Relaxed structures: Pbcn V2C(111) on C2/m HgCdO2(11-1)

1 cell of V2C(111) on 2 of HgCdO2(11-1), with [10-1] along [1-10]; the film is strained by +3.2% and −0.1% in the plane and −0.8% along its normal. The learned potential PET-MAD placed the film on the substrate, for up to three pairs of terminations. DFT then relaxed up to 6 Å on each side of the interface, with the rest of the substrate held and the rest of the film rigid, and the same atoms of each slab alone.

The interface (16 C, 16 Cd, 16 Hg, 32 O and 32 V atoms), relaxed in r2SCAN+rVV10:
112
Lattice="-6.944 0 0 -3.1272 -6.6349 0 0 0 46.08" pbc="T T F"
O -4.756 -1.385 6.656
O -1.284 -1.385 6.656
Hg -8.032 -6.094 7.027
Hg -4.56 -6.094 7.027
Cd -6.479 -2.683 7.154
Cd -3.007 -2.683 7.154
O -8.193 -4.164 7.461
O -4.721 -4.164 7.461
O -6.471 -2.492 9.428
O -2.999 -2.492 9.428
Cd -8.21 -3.922 9.823
Cd -4.738 -3.922 9.823
Hg -6.645 -0.592 9.898
Hg -3.173 -0.592 9.898
O -6.475 -5.328 10.365
O -3.003 -5.328 10.365
O -8.208 -3.569 12.099
O -4.736 -3.569 12.099
Cd -6.47 -4.984 12.662
Cd -2.998 -4.984 12.662
Hg -4.907 -1.667 12.662
Hg -1.435 -1.667 12.662
O -8.205 -6.399 13.226
O -4.732 -6.399 13.226
O -6.463 -4.563 14.932
O -2.991 -4.563 14.932
Cd -8.198 -5.978 15.495
Cd -4.726 -5.978 15.495
Hg -6.634 -2.66 15.495
Hg -3.162 -2.66 15.495
O -6.804 -0.758 16.058
O -3.333 -0.758 16.058
O -8.191 -5.557 17.764
O -4.719 -5.557 17.764
Hg -8.361 -3.654 18.328
Hg -4.889 -3.654 18.328
Cd -6.798 -0.337 18.328
Cd -3.326 -0.337 18.328
O -5.06 -1.751 18.891
O -1.588 -1.751 18.891
O -9.918 -6.55 20.597
O -6.446 -6.55 20.597
Hg -6.617 -4.648 21.16
Hg -3.145 -4.648 21.16
Cd -5.053 -1.33 21.16
Cd -1.581 -1.33 21.16
O -6.787 -2.745 21.724
O -3.315 -2.745 21.724
O -5.008 -0.989 23.457
O -1.628 -0.918 23.494
Hg -8.343 -5.707 23.891
Cd -3.297 -2.38 23.939
Cd -6.795 -2.314 23.969
Hg -4.85 -5.667 24.094
O -8.537 -3.789 24.431
O -4.975 -3.745 24.63
O -6.893 -2.017 26.222
Cd -8.222 -3.876 26.621
Cd -5.281 -3.408 26.815
Hg -9.058 -6.534 26.865
O -3.196 -2.407 27.153
Hg -1.158 -1.329 28.129
O -6.58 -5.984 28.584
V -3.242 -3.071 28.769
O -3.176 -4.874 29.215
V -5.391 -4.732 29.251
V -8.111 -5.05 29.414
C -6.767 -3.599 29.988
C -5.242 -0.375 30.046
V -0.173 -0.016 30.092
V -3.245 -0.407 30.206
V -5.327 -2.247 30.535
C -3.294 -2.368 30.671
C -4.955 -5.72 30.88
V -1.246 -2.494 30.893
V -3.403 -4.339 31.235
V -6.393 -4.666 31.734
V -8.439 -6.324 32.012
V -1.273 -0.004 32.505
V -3.418 -1.932 32.657
C -2.948 -5.269 32.947
C -1.391 -2.001 32.855
V -6.305 -2.127 33.046
V -8.445 -3.912 33.453
C -6.418 -4.053 33.632
C -4.854 -0.785 33.614
V -4.388 -4.134 33.849
V -6.544 -6.056 34.06
V -9.419 -6.335 34.552
V -1.508 -1.428 34.82
V -4.396 -1.711 35.327
V -6.526 -3.609 35.554
C -2.943 -0.336 35.741
C -4.518 -3.691 35.799
V -2.514 -3.844 36.015
V -4.629 -5.637 36.322
C -7.986 -2.499 36.423
C -9.537 -5.793 36.451
V -7.501 -5.887 36.718
V -6.573 -1.121 36.912
V -2.459 -1.374 37.36
V -4.76 -3.208 37.797
V -7.533 -3.41 38.145
V -2.681 -5.351 38.372
C -7.643 -5.334 38.745
C -6.13 -2.058 38.727
V -5.642 -5.539 38.818
V -4.594 -0.707 38.854
V -0.627 -0.837 39.221
C -4.087 -4.376 39.324
V -2.798 -2.796 39.339
C -2.654 -0.802 39.42

The strained slab of Pbcn V2C(111) alone (16 C and 32 V atoms), relaxed in r2SCAN+rVV10:
48
Lattice="-6.944 0 0 -3.1272 -6.6349 0 0 0 24" pbc="T T F"
V -3.104 -3.541 6.844
V -5.319 -4.639 7.027
V -8.123 -4.925 7.654
C -6.734 -3.452 7.652
C -5.186 -0.272 7.679
V -0.202 -0.006 7.738
V -3.25 -0.351 8.194
V -5.307 -2.176 8.278
C -3.264 -2.339 8.394
C -4.865 -5.694 8.575
V -1.223 -2.41 8.662
V -3.424 -4.303 9.044
V -6.247 -4.539 9.472
V -8.475 -6.357 9.765
V -4.384 -6.619 10.254
V -3.418 -1.904 10.386
C -1.386 -1.978 10.626
C -2.933 -5.276 10.738
V -6.314 -2.134 10.844
V -8.431 -3.914 11.154
C -6.423 -4.07 11.395
C -4.861 -0.799 11.381
V -4.399 -4.15 11.614
V -6.542 -6.074 11.787
V -9.427 -6.35 12.312
V -1.516 -1.444 12.581
V -4.404 -1.726 13.088
V -6.533 -3.625 13.315
C -2.95 -0.352 13.502
C -4.526 -3.707 13.56
V -2.522 -3.86 13.776
V -4.637 -5.653 14.083
C -9.544 -5.809 14.212
C -7.994 -2.515 14.184
V -7.509 -5.903 14.479
V -6.581 -1.136 14.673
V -2.467 -1.389 15.121
V -4.768 -3.224 15.558
V -7.541 -3.426 15.906
V -2.689 -5.366 16.133
C -7.65 -5.35 16.506
C -6.138 -2.074 16.488
V -5.649 -5.554 16.579
V -4.601 -0.722 16.615
V -0.635 -0.852 16.982
C -4.094 -4.392 17.085
V -2.806 -2.811 17.1
C -2.662 -0.817 17.181

The interface (16 C, 16 Cd, 16 Hg, 32 O and 32 V atoms), relaxed in r2SCAN+rVV10:
112
Lattice="-6.944 0 0 -3.1272 -6.6349 0 0 0 48" pbc="T T F"
O -4.756 -1.385 7.312
O -1.284 -1.385 7.312
Hg -8.032 -6.094 7.684
Hg -4.56 -6.094 7.684
Cd -6.479 -2.683 7.81
Cd -3.007 -2.683 7.81
O -8.193 -4.164 8.117
O -4.721 -4.164 8.117
O -6.471 -2.492 10.084
O -2.999 -2.492 10.084
Cd -8.21 -3.922 10.479
Cd -4.738 -3.922 10.479
Hg -6.645 -0.592 10.554
Hg -3.173 -0.592 10.554
O -6.475 -5.328 11.021
O -3.003 -5.328 11.021
O -8.208 -3.569 12.755
O -4.736 -3.569 12.755
Cd -6.47 -4.984 13.319
Cd -2.998 -4.984 13.319
Hg -4.907 -1.667 13.319
Hg -1.435 -1.667 13.319
O -8.205 -6.399 13.882
O -4.732 -6.399 13.882
O -6.463 -4.563 15.588
O -2.991 -4.563 15.588
Cd -8.198 -5.978 16.151
Cd -4.726 -5.978 16.151
Hg -6.634 -2.66 16.151
Hg -3.162 -2.66 16.151
O -6.804 -0.758 16.714
O -3.333 -0.758 16.714
O -8.191 -5.557 18.42
O -4.719 -5.557 18.42
Hg -8.361 -3.654 18.984
Hg -4.889 -3.654 18.984
Cd -6.798 -0.337 18.984
Cd -3.326 -0.337 18.984
O -5.06 -1.751 19.547
O -1.588 -1.751 19.547
O -9.918 -6.55 21.253
O -6.446 -6.55 21.253
Hg -6.617 -4.648 21.816
Hg -3.145 -4.648 21.816
Cd -5.053 -1.33 21.816
Cd -1.581 -1.33 21.816
O -6.787 -2.745 22.38
O -3.315 -2.745 22.38
O -1.57 -0.908 24.094
O -5.062 -0.84 24.123
Cd -6.745 -2.282 24.566
Cd -3.322 -2.3 24.629
Hg -4.918 -5.671 24.709
Hg -8.267 -5.587 24.784
O -5.105 -3.761 25.289
O -8.381 -3.657 25.332
O -3.369 -1.886 26.834
Hg -6.845 -0.334 27.14
Cd -1.495 -2.784 27.416
Cd -4.784 -3.503 27.466
O -2.842 -4.501 28.156
Hg -4.119 -0.671 28.479
O -5.499 -5.341 28.679
O -6.602 -2.833 28.749
V -6.947 -4.449 29.664
V -2.715 -4.727 29.857
V -5.013 -6.271 30.19
C -6.874 -0.02 30.364
C -8.464 -3.316 30.52
V -6.891 -1.982 30.643
V -4.927 -0.13 30.914
C -4.944 -2.135 31.066
C -6.508 -5.47 31.263
V -2.943 -2.269 31.351
V -5.058 -4.047 31.65
V -7.916 -4.359 32.143
V -3.166 -6.142 32.398
V -5.993 -6.4 32.91
V -5.053 -1.684 33.08
C -4.559 -5.033 33.338
C -3.02 -1.757 33.288
V -1.005 -1.891 33.495
V -3.125 -3.686 33.849
C -6.491 -0.559 34.008
C -8.045 -3.828 34.055
V -6.013 -3.914 34.242
V -8.158 -5.844 34.432
V -4.096 -6.101 34.955
V -3.122 -1.19 35.248
V -6.009 -1.474 35.716
V -8.151 -3.377 35.966
C -6.125 -3.463 36.162
C -4.565 -0.107 36.167
V -4.108 -3.621 36.367
V -6.246 -5.395 36.742
C -4.213 -5.555 36.876
C -2.666 -2.264 36.857
V -9.135 -5.658 37.134
V -1.244 -0.89 37.338
V -4.094 -1.15 37.798
V -6.304 -2.944 38.078
V -2.215 -3.181 38.591
V -4.339 -5.065 38.804
C -7.715 -1.79 39.06
V -7.28 -5.255 39.216
C -9.297 -5.102 39.159
V -6.19 -0.451 39.351
V -2.258 -0.578 39.683
C -4.233 -0.509 39.847
C -5.723 -4.04 39.854
V -4.38 -2.487 39.896
V -7.061 -2.854 40.492

The strained slab of Pbcn V2C(111) alone (16 C and 32 V atoms), relaxed in r2SCAN+rVV10:
48
Lattice="-6.944 0 0 -3.1272 -6.6349 0 0 0 24" pbc="T T F"
V -7.056 -4.222 6.622
C -1.486 -3.076 7.226
V -2.796 -4.671 7.264
C -6.778 -0.013 7.254
V -4.946 -6.565 7.474
V -4.833 -0.095 7.684
C -4.871 -2.048 7.942
V -6.881 -1.889 7.925
C -6.44 -5.359 8.016
V -2.901 -2.106 8.283
V -5.015 -3.954 8.532
V -7.864 -4.242 8.999
V -3.153 -5.995 9.296
V -6.039 -6.263 9.756
V -5.054 -1.51 10.008
C -3.027 -1.61 10.217
C -4.585 -4.914 10.251
V -1.012 -1.767 10.38
V -3.143 -3.547 10.724
C -8.077 -3.7 10.925
C -6.515 -0.422 10.928
V -6.051 -3.782 11.116
V -8.197 -5.698 11.349
V -4.131 -5.973 11.852
V -3.154 -1.062 12.147
V -6.04 -1.345 12.615
V -8.182 -3.249 12.865
C -7.723 -6.613 13.066
C -6.156 -3.335 13.061
V -4.139 -3.492 13.266
V -6.277 -5.266 13.641
C -4.244 -5.426 13.775
C -2.697 -2.135 13.756
V -9.166 -5.529 14.033
V -1.275 -0.761 14.237
V -4.125 -1.022 14.697
V -6.335 -2.815 14.977
V -2.246 -3.052 15.49
V -4.37 -4.936 15.703
C -0.802 -1.661 15.959
V -7.311 -5.127 16.115
C -2.384 -4.973 16.058
V -6.221 -0.322 16.25
V -2.289 -0.449 16.582
C -4.264 -0.38 16.746
C -5.754 -3.912 16.753
V -4.411 -2.359 16.795
V -7.092 -2.726 17.391

The interface (16 C, 16 Cd, 16 Hg, 32 O and 32 V atoms), relaxed in r2SCAN+rVV10:
112
Lattice="-6.944 0 0 -3.1272 -6.6349 0 0 0 48" pbc="T T F"
O -4.756 -1.385 7.322
O -1.284 -1.385 7.322
Hg -8.032 -6.094 7.694
Hg -4.56 -6.094 7.694
Cd -6.479 -2.683 7.821
Cd -3.007 -2.683 7.821
O -8.193 -4.164 8.128
O -4.721 -4.164 8.128
O -6.471 -2.492 10.094
O -2.999 -2.492 10.094
Cd -8.21 -3.922 10.49
Cd -4.738 -3.922 10.49
Hg -6.645 -0.592 10.565
Hg -3.173 -0.592 10.565
O -6.475 -5.328 11.032
O -3.003 -5.328 11.032
O -8.208 -3.569 12.766
O -4.736 -3.569 12.766
Cd -6.47 -4.984 13.329
Cd -2.998 -4.984 13.329
Hg -4.907 -1.667 13.329
Hg -1.435 -1.667 13.329
O -8.205 -6.399 13.893
O -4.732 -6.399 13.893
O -6.463 -4.563 15.598
O -2.991 -4.563 15.598
Cd -8.198 -5.978 16.162
Cd -4.726 -5.978 16.162
Hg -6.634 -2.66 16.162
Hg -3.162 -2.66 16.162
O -6.804 -0.758 16.725
O -3.333 -0.758 16.725
O -8.191 -5.557 18.431
O -4.719 -5.557 18.431
Hg -8.361 -3.654 18.994
Hg -4.889 -3.654 18.994
Cd -6.798 -0.337 18.994
Cd -3.326 -0.337 18.994
O -5.06 -1.751 19.558
O -1.588 -1.751 19.558
O -9.918 -6.55 21.264
O -6.446 -6.55 21.264
Hg -6.617 -4.648 21.827
Hg -3.145 -4.648 21.827
Cd -5.053 -1.33 21.827
Cd -1.581 -1.33 21.827
O -6.787 -2.745 22.39
O -3.315 -2.745 22.39
O -1.58 -0.992 24.093
O -5.035 -0.864 24.114
Hg -4.888 -5.711 24.542
Cd -6.742 -2.321 24.575
Cd -3.328 -2.329 24.69
Hg -8.272 -5.62 24.773
O -5.067 -3.796 25.071
O -8.395 -3.704 25.336
O -3.543 -2.131 26.995
Hg -6.685 -0.714 27.06
Cd -4.888 -3.865 27.3
Hg -6.181 -6.491 27.413
Cd -1.689 -3.059 27.465
O -3.009 -4.915 28.12
O -6.636 -3.186 28.494
V -2.527 -5.174 29.742
O -7.666 -5.472 29.837
V -7.104 -3.624 30.091
C -2.113 -3.265 30.384
C -0.422 -0.102 30.429
V -4.041 -3.169 30.901
V -1.951 -1.403 30.983
C -3.968 -1.217 31.051
C -5.573 -4.429 31.154
V -6.017 -1.134 31.331
V -6.912 -5.922 31.517
V -4.197 -5.66 31.933
V -2.06 -3.868 32.389
V -6.08 -3.629 32.906
V -3.917 -1.709 33.059
C -7.534 -4.978 33.226
C -5.965 -1.64 33.24
V -1.052 -1.493 33.417
V -8.982 -6.332 33.715
C -4.062 -6.189 33.922
C -2.484 -2.858 34.003
V -6.089 -6.113 34.164
V -3.963 -4.22 34.408
V -7.994 -3.949 34.908
V -5.846 -2.209 35.161
V -2.962 -1.918 35.664
V -0.829 -0.019 35.873
C -5.975 -6.558 36.093
C -4.402 -3.281 36.113
V -7.986 -6.385 36.315
V -5.849 -4.62 36.655
C -6.302 -1.124 36.749
C -7.879 -4.458 36.849
V -2.959 -4.356 37.117
V -7.728 -2.484 37.253
V -4.911 -2.231 37.738
V -2.662 -0.365 38.023
V -6.805 -0.16 38.438
V -7.716 -4.889 38.813
C -1.293 -1.552 38.922
C -2.802 -4.823 39.11
V -4.848 -4.664 39.258
V -2.803 -2.825 39.255
C -6.291 -5.957 39.815
C -4.737 -2.744 39.809
V -6.687 -2.491 39.791
V -4.57 -0.758 39.858
V -1.731 -0.496 40.476
V -9.699 -6.021 40.67

The strained slab of Pbcn V2C(111) alone (16 C and 32 V atoms), relaxed in r2SCAN+rVV10:
48
Lattice="-6.944 0 0 -3.1272 -6.6349 0 0 0 24" pbc="T T F"
C -2.191 -3.252 6.797
V -9.296 -5.258 6.888
V -7.117 -3.351 7.04
C -0.468 -0.202 6.957
V -4.142 -3.166 7.322
V -2.053 -1.379 7.437
C -5.661 -4.527 7.534
C -4.057 -1.17 7.478
V -6.027 -1.204 7.85
V -7.045 -5.902 8.101
V -4.289 -5.665 8.419
V -1.98 -3.894 8.842
V -6.073 -3.595 9.371
V -3.884 -1.735 9.529
C -7.519 -4.978 9.82
C -5.937 -1.627 9.776
V -1.041 -1.491 9.919
V -8.982 -6.337 10.258
C -4.047 -6.176 10.413
C -2.469 -2.839 10.491
V -6.057 -6.102 10.672
V -3.917 -4.194 10.902
V -7.978 -3.913 11.425
V -5.813 -2.199 11.682
V -2.936 -1.908 12.174
V -0.804 -0.008 12.383
C -5.95 -6.548 12.604
C -4.376 -3.27 12.624
V -7.96 -6.375 12.825
V -5.824 -4.61 13.166
C -6.276 -1.114 13.259
C -7.854 -4.448 13.359
V -2.933 -4.345 13.628
V -7.702 -2.473 13.764
V -4.886 -2.22 14.248
V -2.636 -0.354 14.533
V -6.78 -0.15 14.949
V -7.69 -4.879 15.324
C -1.267 -1.541 15.433
C -2.776 -4.812 15.621
V -4.822 -4.654 15.769
V -2.778 -2.815 15.765
C -6.265 -5.947 16.325
C -4.711 -2.733 16.32
V -6.662 -2.481 16.301
V -4.545 -0.748 16.368
V -1.706 -0.486 16.986
V -9.673 -6.01 17.181
